Relaxed point defects in Na2LiGe3S4Se2 (P-1)

Each is one defect in a periodic cell, named by the atoms that it adds and removes. Nearby atoms may have rearranged, and its site needn't be the most stable one. Unless it was free, the lattice is the bulk crystal's, which may come from another functional.

Ge in place of one Li atom (Ge37Li11Na24S48Se24, charge +1), relaxed in r2SCAN:
144
Lattice="11.4854 -2.5464 10.3189 6.0251 10.4537 -10.2178 4.131 13.6751 10.2582" pbc="T T T"
S 7.317 9.629 -7.772
Ge 9.199 12.457 -5.637
Na 8.226 9.234 -5.087
S 7.516 11.885 -4.395
S 5.984 7.814 -3.981
S 9.385 15.854 -3.986
Na 3.462 6.388 -3.356
Na 6.88 14.472 -3.339
Se 11.331 12.822 -2.529
S 9.167 8.818 -2.419
Ge 14.173 8.19 -2.003
Ge 7.103 8.278 -2.034
Li 8.566 11.334 -1.971
Ge 10.482 16.318 -2.025
Se 2.477 2.003 -1.031
Ge 6.706 6.131 -0.974
Se 12.936 9.993 -0.992
Se 5.883 10.085 -1.018
Ge 10.092 14.17 -0.967
Se 9.244 18.107 -1.009
S 4.626 5.55 -0.842
S 8.018 13.578 -0.833
Na 10.433 7.974 0.044
Na 3.547 8.157 -0.033
Na 6.785 16.088 0.021
Na 13.773 16.056 0.072
S 5.827 2.457 0.883
S 16.3 10.383 0.934
S 9.224 10.503 0.905
S 12.585 18.555 0.918
Ge 3.757 1.856 1.013
Ge 14.184 9.786 1.046
Ge 7.148 9.917 1.039
Ge 10.512 17.958 1.046
Se 7.979 5.972 1.075
Se 11.368 14.023 1.084
Li 5.279 4.714 2.013
Ge 15.657 12.663 1.994
Li 8.669 12.755 2.037
Li 12.332 4.619 2.071
Ge 13.815 7.656 2.136
Ge 6.745 7.766 2.088
Ge 10.125 15.811 2.105
Li 12.041 20.795 2.051
S 4.673 7.239 2.461
S 11.745 7.159 2.519
S 8.061 15.268 2.486
Se 9.57 3.137 2.615
Se 2.509 3.201 2.572
Se 13.009 11.2 2.608
Se 5.899 11.263 2.594
S 15.052 15.352 2.585
Se 9.267 19.298 2.611
Na 6.986 1.574 3.392
Na 10.354 9.621 3.42
Na 17.495 9.49 3.472
Na 13.719 17.751 3.459
S 4.453 0.179 4.035
S 7.848 8.226 4.043
S 14.927 8.151 4.078
S 11.227 16.282 4.06
S 6.315 4.173 4.433
S 16.726 12.151 4.42
S 13.37 4.099 4.516
S 9.715 12.211 4.455
S 13.073 20.286 4.482
Ge 10.224 1.93 4.62
Ge 6.558 10.045 4.596
Ge 13.625 9.955 4.628
Ge 9.93 18.091 4.618
Ge 16.996 18.03 4.669
Na 5.61 6.814 5.138
Na 12.657 6.727 5.2
Na 8.993 14.85 5.152
Na 16.025 14.826 5.236
Ge 11.699 3.488 5.747
Ge 4.648 3.58 5.681
Ge 8.042 11.614 5.696
Ge 15.064 11.552 5.737
Ge 11.403 19.672 5.719
S 4.887 9.448 5.837
S 8.548 1.341 5.861
S 11.95 9.373 5.86
S 8.261 17.486 5.86
S 15.321 17.452 5.909
S 6.752 13.431 6.248
S 10.403 5.299 6.325
S 13.803 13.37 6.284
S 17.197 21.412 6.306
Na 7.845 3.938 6.886
Na 4.219 12.038 6.867
Na 11.257 11.982 6.917
Na 14.642 20.041 6.94
Se 8.706 10.403 7.702
Se 15.797 10.364 7.715
Se 12.072 18.461 7.722
Se 12.327 2.258 7.766
S 6.527 6.394 7.814
S 9.918 14.438 7.828
Se 19.146 18.384 7.762
S 13.575 6.298 7.885
S 16.98 14.364 7.855
Li 9.599 0.793 8.195
Ge 7.854 13.896 8.203
Ge 11.509 5.775 8.27
Li 12.986 8.833 8.3
Li 5.927 8.909 8.252
Ge 14.914 13.836 8.252
Li 16.367 16.89 8.326
Li 9.307 16.96 8.281
Ge 11.079 3.612 9.298
Se 10.273 7.565 9.269
Ge 7.458 11.748 9.259
Ge 14.526 11.684 9.295
Se 13.671 15.624 9.258
Ge 17.895 19.724 9.319
S 8.994 3.013 9.448
S 12.455 11.081 9.412
S 5.384 11.15 9.38
S 15.823 19.142 9.459
Na 4.193 13.621 10.211
Na 11.19 13.602 10.29
S 13.641 8.012 11.184
S 17.021 16.057 11.182
Ge 11.566 7.441 11.305
Se 15.789 11.532 11.347
Se 8.726 11.592 11.314
Ge 14.947 15.469 11.31
Se 19.186 19.564 11.368
Se 12.138 3.304 11.479
Li 13.095 10.274 12.312
Ge 7.494 13.385 12.33
Ge 11.122 5.323 12.402
Ge 14.547 13.323 12.367
S 12.482 12.784 12.746
Se 10.321 8.776 12.865
Na 14.81 7.138 13.713
Na 18.188 15.176 13.708
S 12.248 5.738 14.34
S 15.646 13.792 14.328
S 14.132 9.733 14.729
Na 13.409 12.373 15.416
Ge 12.464 9.142 15.973
S 14.345 11.958 18.107

One interstitial Li atom (Ge36Li13Na24S48Se24, charge +1), relaxed in r2SCAN:
145
Lattice="11.4854 -2.5464 10.3189 6.0251 10.4537 -10.2178 4.131 13.6751 10.2582" pbc="T T T"
S 7.329 9.657 -7.757
Ge 9.241 12.471 -5.628
Na 8.257 9.226 -5.09
S 7.556 11.881 -4.413
S 5.992 7.825 -3.985
S 9.41 15.831 -3.971
Na 3.426 6.456 -3.443
Na 6.838 14.458 -3.345
Se 11.339 12.807 -2.494
S 9.174 8.799 -2.41
Ge 14.159 8.201 -1.978
Ge 7.106 8.284 -2.043
Li 8.597 11.337 -1.974
Ge 10.496 16.312 -1.998
Se 2.506 2.03 -1.032
Ge 6.669 6.14 -0.983
Se 12.928 9.996 -0.963
Se 5.898 10.11 -1.049
Se 9.253 18.103 -0.999
S 4.546 5.604 -0.926
Ge 10.089 14.165 -0.94
S 8.016 13.567 -0.824
Na 10.504 7.997 0.038
Na 17.491 7.898 0.104
Na 13.836 16.034 0.092
S 5.868 2.461 0.886
S 9.196 10.473 0.926
S 12.601 18.548 0.934
Ge 3.787 1.857 1.007
Ge 7.118 9.921 1.031
S 16.274 10.422 0.952
Se 7.931 5.942 1.071
Ge 14.199 9.835 1.087
Se 11.364 14.01 1.105
Ge 10.527 17.954 1.054
Li 3.429 5.541 1.207
Li 8.663 12.758 2.038
Li 12.326 4.646 2.056
Ge 13.792 7.688 2.142
Ge 6.713 7.757 2.069
Li 15.696 12.66 2.108
Ge 10.126 15.808 2.112
Li 12.043 20.795 2.059
Li 5.956 4.479 2.262
Se 2.521 3.205 2.55
S 4.633 7.189 2.487
S 11.718 7.161 2.508
S 15.121 15.2 2.541
S 8.058 15.276 2.487
Se 9.555 3.134 2.646
Se 5.852 11.234 2.589
Se 12.95 11.184 2.639
Se 9.268 19.298 2.606
Na 10.371 9.603 3.433
Na 13.756 17.659 3.449
Na 7.043 1.496 3.464
Na 17.419 9.554 3.472
S 4.482 0.195 4.02
S 7.797 8.197 4.023
S 14.889 8.153 4.101
S 11.221 16.281 4.074
S 13.356 4.119 4.48
S 16.754 12.141 4.514
S 9.69 12.202 4.451
S 13.079 20.256 4.495
Ge 10.229 1.922 4.65
S 6.439 4.149 4.579
Ge 6.533 10.037 4.602
Ge 13.602 9.976 4.648
Ge 9.92 18.09 4.611
Ge 16.987 18.026 4.678
Na 5.617 6.801 5.196
Na 12.621 6.756 5.168
Na 8.979 14.85 5.15
Na 16.025 14.78 5.218
Ge 11.704 3.506 5.736
Ge 4.684 3.572 5.729
Ge 8.024 11.61 5.697
Ge 11.394 19.664 5.716
S 4.868 9.433 5.844
Ge 15.08 11.546 5.753
S 8.577 1.316 5.912
S 11.92 9.388 5.881
S 15.315 17.42 5.912
S 8.245 17.502 5.852
S 10.41 5.32 6.308
S 6.741 13.431 6.251
S 13.793 13.363 6.31
S 17.182 21.415 6.324
Na 4.202 12.042 6.887
Na 11.261 11.973 6.92
Na 14.649 20.005 6.944
Na 7.923 3.907 6.996
Se 12.389 2.296 7.741
Se 8.681 10.399 7.703
Se 12.006 18.436 7.743
S 6.539 6.39 7.847
S 13.576 6.365 7.82
Se 15.744 10.338 7.757
S 9.913 14.435 7.83
Se 19.134 18.387 7.778
S 16.968 14.369 7.881
Ge 11.524 5.805 8.247
Ge 7.849 13.891 8.205
Li 9.26 16.929 8.224
Li 9.607 0.78 8.327
Li 5.917 8.91 8.281
Li 12.962 8.876 8.284
Ge 14.903 13.831 8.263
Li 16.363 16.885 8.335
Ge 11.132 3.642 9.278
Se 10.277 7.58 9.268
Ge 7.443 11.749 9.267
Ge 14.505 11.685 9.322
Se 13.659 15.619 9.279
Ge 17.885 19.728 9.335
S 12.429 11.099 9.443
S 5.371 11.163 9.408
S 9.067 3.048 9.452
S 15.808 19.138 9.462
Na 15.007 5.858 10.166
Na 18.253 13.549 10.349
Na 11.226 13.603 10.289
S 13.618 8.052 11.208
S 17.001 16.065 11.202
Ge 11.548 7.437 11.317
Se 8.73 11.601 11.315
Ge 14.93 15.469 11.33
Se 12.311 3.423 11.395
Se 15.78 11.534 11.372
Se 19.155 19.571 11.387
Li 13.072 10.289 12.336
Ge 7.501 13.391 12.327
Ge 11.155 5.3 12.397
Ge 14.543 13.322 12.389
S 12.477 12.78 12.775
Se 10.3 8.771 12.877
Na 14.756 7.152 13.732
Na 18.176 15.192 13.703
S 12.256 5.746 14.348
S 15.652 13.789 14.342
S 14.115 9.733 14.749
Na 13.415 12.364 15.452
Ge 12.444 9.144 15.994
S 14.335 11.945 18.122

One Li vacancy (Ge36Li11Na24S48Se24, charge -1), relaxed in r2SCAN:
143
Lattice="11.4854 -2.5464 10.3189 6.0251 10.4537 -10.2178 4.131 13.6751 10.2582" pbc="T T T"
S 7.298 9.634 -7.751
Ge 9.18 12.444 -5.624
Na 8.216 9.214 -5.08
S 7.522 11.832 -4.379
S 5.984 7.788 -3.973
S 9.368 15.829 -3.962
Na 3.434 6.401 -3.343
Na 6.828 14.42 -3.298
Se 11.328 12.815 -2.51
S 9.163 8.791 -2.407
Ge 14.16 8.191 -1.989
Ge 7.098 8.255 -2.021
Li 8.562 11.315 -1.964
Ge 10.479 16.302 -2.013
Se 2.47 2.018 -1.026
Ge 6.698 6.108 -0.964
Se 5.86 10.045 -1.01
Se 12.924 9.97 -0.961
Se 9.238 18.091 -0.998
Ge 10.093 14.156 -0.944
S 4.625 5.518 -0.835
S 8.019 13.561 -0.81
Na 10.482 7.981 0.059
S 5.813 2.441 0.898
S 16.306 10.322 0.858
S 9.205 10.483 0.921
S 12.582 18.561 0.907
Ge 3.734 1.861 1.03
Ge 7.13 9.896 1.041
Se 7.968 5.959 1.089
Ge 14.237 9.846 1.086
Se 11.367 14.002 1.103
Ge 10.517 17.947 1.051
Li 5.258 4.694 2.029
Li 8.671 12.742 2.043
Li 12.35 4.639 2.076
Ge 13.799 7.698 2.131
Ge 6.729 7.75 2.101
Ge 10.132 15.796 2.109
Li 12.031 20.798 2.053
S 11.734 7.133 2.524
S 4.663 7.213 2.481
S 8.062 15.265 2.491
S 15.059 15.353 2.524
Se 9.561 3.135 2.63
Se 2.504 3.215 2.59
Se 12.916 11.122 2.644
Se 5.885 11.241 2.598
Se 9.268 19.284 2.615
Na 6.991 1.572 3.421
Na 10.403 9.59 3.444
Na 17.395 9.638 3.41
Na 13.779 17.707 3.418
S 4.448 0.175 4.036
S 14.913 8.142 4.092
S 7.831 8.215 4.059
S 11.232 16.27 4.065
S 6.295 4.166 4.449
S 13.376 4.079 4.496
S 9.692 12.202 4.469
S 13.07 20.264 4.48
Ge 10.22 1.932 4.645
Ge 6.545 10.036 4.606
Ge 13.628 9.97 4.644
S 16.848 12.126 4.645
Ge 16.989 18.007 4.646
Ge 9.933 18.077 4.62
Na 16.005 14.744 5.132
Na 12.682 6.736 5.189
Na 5.576 6.8 5.153
Na 8.982 14.843 5.162
Ge 11.7 3.505 5.745
Ge 4.633 3.561 5.7
Ge 8.021 11.609 5.71
Ge 11.406 19.652 5.724
S 4.874 9.439 5.847
Ge 15.131 11.52 5.765
S 8.544 1.324 5.871
S 11.965 9.376 5.91
S 15.32 17.421 5.898
S 8.267 17.478 5.867
S 10.425 5.339 6.266
S 13.806 13.332 6.315
S 6.73 13.428 6.259
S 17.175 21.387 6.32
Na 7.891 3.939 6.886
Na 4.183 12.026 6.877
Na 11.28 11.956 6.929
Na 14.65 20.005 6.935
Se 8.681 10.404 7.717
Se 12.069 18.44 7.729
Se 12.365 2.31 7.752
S 6.515 6.397 7.815
Se 15.706 10.294 7.809
S 9.899 14.425 7.833
Se 19.13 18.369 7.77
S 13.587 6.315 7.863
S 16.962 14.368 7.888
Ge 11.514 5.785 8.245
Ge 7.83 13.899 8.217
Li 12.982 8.838 8.326
Li 5.912 8.903 8.27
Ge 14.901 13.812 8.263
Li 9.296 16.943 8.291
Li 16.356 16.88 8.308
Li 9.601 0.776 8.379
Se 10.302 7.607 9.247
S 9.013 3.086 9.334
Ge 11.086 3.645 9.309
Ge 14.489 11.672 9.338
Ge 7.434 11.75 9.272
Se 13.655 15.603 9.28
Ge 17.895 19.72 9.332
S 5.361 11.154 9.392
S 15.817 19.131 9.447
S 12.407 11.103 9.467
Na 14.808 5.481 10.339
Na 7.847 5.575 10.273
Na 18.244 13.544 10.348
Na 11.19 13.603 10.3
Na 21.596 21.538 10.345
S 13.639 8.025 11.178
S 17.006 16.052 11.21
Se 12.406 3.554 11.322
Ge 11.561 7.425 11.315
Se 8.705 11.597 11.322
Ge 14.93 15.463 11.329
Se 15.768 11.528 11.39
Se 19.155 19.55 11.386
Li 13.06 10.253 12.324
Ge 7.468 13.387 12.341
Ge 11.106 5.282 12.357
Ge 14.533 13.32 12.395
S 12.465 12.785 12.772
Se 10.344 8.813 12.872
Na 14.775 7.13 13.691
Na 18.172 15.171 13.723
S 12.247 5.742 14.311
S 15.639 13.786 14.349
S 14.114 9.721 14.739
Na 13.382 12.361 15.435
Ge 12.439 9.117 15.976
S 14.329 11.924 18.062

One Na vacancy (Ge36Li12Na23S48Se24, charge -1), relaxed in r2SCAN:
143
Lattice="11.4854 -2.5464 10.3189 6.0251 10.4537 -10.2178 4.131 13.6751 10.2582" pbc="T T T"
S 7.357 9.566 -7.725
Ge 9.19 12.46 -5.646
Na 8.265 9.206 -5.098
S 7.518 11.856 -4.412
S 6.001 7.784 -3.981
S 9.369 15.856 -3.957
Na 3.462 6.397 -3.361
Na 6.839 14.441 -3.366
Se 11.328 12.829 -2.526
S 9.162 8.804 -2.407
Ge 14.159 8.208 -1.976
Ge 7.101 8.258 -2.025
Li 8.545 11.328 -2.004
Ge 10.481 16.314 -2.003
Se 2.571 2.093 -1.072
Ge 6.699 6.115 -0.961
Se 5.847 10.039 -1.01
Se 12.852 9.955 -0.955
Ge 10.086 14.16 -0.958
Se 9.256 18.095 -0.97
S 4.621 5.54 -0.834
S 8.008 13.575 -0.841
Na 6.779 16.088 0.025
Na 10.463 7.971 0.061
S 5.844 2.448 0.913
S 9.194 10.487 0.918
S 16.2 10.574 0.889
Ge 3.76 1.853 1.008
Ge 7.121 9.899 1.041
S 12.617 18.457 0.986
Se 7.965 5.97 1.092
Ge 14.188 9.856 1.066
Se 11.34 13.987 1.102
Ge 10.531 17.919 1.078
Li 12.061 20.825 1.943
Li 5.258 4.686 2.027
Li 12.422 4.684 2.019
Ge 13.805 7.691 2.126
Ge 6.723 7.756 2.104
Li 8.652 12.731 2.059
Li 15.662 12.677 2.1
Ge 10.107 15.777 2.126
S 4.656 7.224 2.486
S 11.725 7.19 2.534
S 15.121 15.189 2.54
S 8.037 15.25 2.499
Se 2.523 3.218 2.564
Se 9.576 3.151 2.609
Se 5.878 11.246 2.597
Se 9.281 19.271 2.622
Se 12.898 11.153 2.656
Na 17.452 9.482 3.237
Na 6.996 1.589 3.411
Na 10.364 9.608 3.442
Na 13.759 17.628 3.478
S 4.486 0.218 4.027
S 7.822 8.223 4.061
S 14.915 8.163 4.081
S 11.205 16.236 4.089
S 6.298 4.196 4.448
S 13.386 4.102 4.49
S 16.764 12.114 4.495
S 9.687 12.215 4.455
S 13.095 20.216 4.502
Ge 10.222 1.946 4.624
Ge 13.613 9.965 4.645
Ge 6.544 10.053 4.616
Ge 9.935 18.072 4.634
Ge 17.014 18.001 4.675
Na 12.686 6.739 5.177
Na 5.572 6.824 5.162
Na 8.958 14.844 5.184
Na 16.069 14.76 5.198
Ge 11.709 3.51 5.727
Ge 4.629 3.583 5.686
Ge 15.098 11.531 5.745
Ge 8.029 11.618 5.715
Ge 11.421 19.637 5.736
S 8.548 1.367 5.857
S 11.955 9.369 5.906
S 4.878 9.47 5.865
S 15.344 17.388 5.912
S 8.258 17.481 5.87
S 10.439 5.347 6.271
S 6.728 13.42 6.279
S 13.82 13.36 6.299
S 17.156 21.365 6.335
Na 7.884 3.954 6.884
Na 11.279 11.976 6.919
Na 14.648 19.993 6.949
Na 4.191 12.103 7.124
Se 12.363 2.312 7.739
Se 8.744 10.43 7.704
S 6.522 6.394 7.821
Se 15.765 10.337 7.763
S 9.917 14.393 7.826
Se 12.067 18.433 7.752
Se 19.119 18.365 7.796
S 13.608 6.334 7.86
S 16.986 14.359 7.873
Ge 11.538 5.807 8.232
Ge 7.837 13.891 8.235
Li 5.98 8.907 8.259
Li 12.991 8.852 8.3
Ge 14.919 13.828 8.256
Li 9.221 16.899 8.342
Li 16.385 16.897 8.333
Li 9.584 0.757 8.424
Ge 11.111 3.665 9.281
Se 10.304 7.596 9.257
Ge 7.454 11.727 9.295
Ge 14.521 11.684 9.318
Se 13.678 15.614 9.268
S 9.025 3.127 9.375
S 12.448 11.095 9.441
S 15.798 19.134 9.448
Ge 17.882 19.73 9.353
S 5.441 11.008 9.47
Na 14.864 5.495 10.334
Na 7.813 5.568 10.29
Na 11.179 13.61 10.298
S 13.634 8.008 11.202
S 17.022 16.044 11.194
Se 12.387 3.488 11.329
Ge 11.557 7.423 11.319
Se 8.79 11.627 11.316
Ge 14.944 15.47 11.321
Se 15.795 11.545 11.369
Se 19.07 19.489 11.433
Ge 7.484 13.375 12.337
Ge 11.162 5.269 12.364
Li 13.098 10.255 12.364
Ge 14.542 13.326 12.385
S 12.48 12.778 12.765
Se 10.314 8.755 12.886
Na 14.803 7.141 13.726
Na 18.183 15.186 13.721
S 12.273 5.728 14.318
S 15.642 13.8 14.34
S 14.125 9.727 14.772
Na 13.377 12.378 15.457
Ge 12.453 9.124 16.006
S 14.286 12.017 18.084
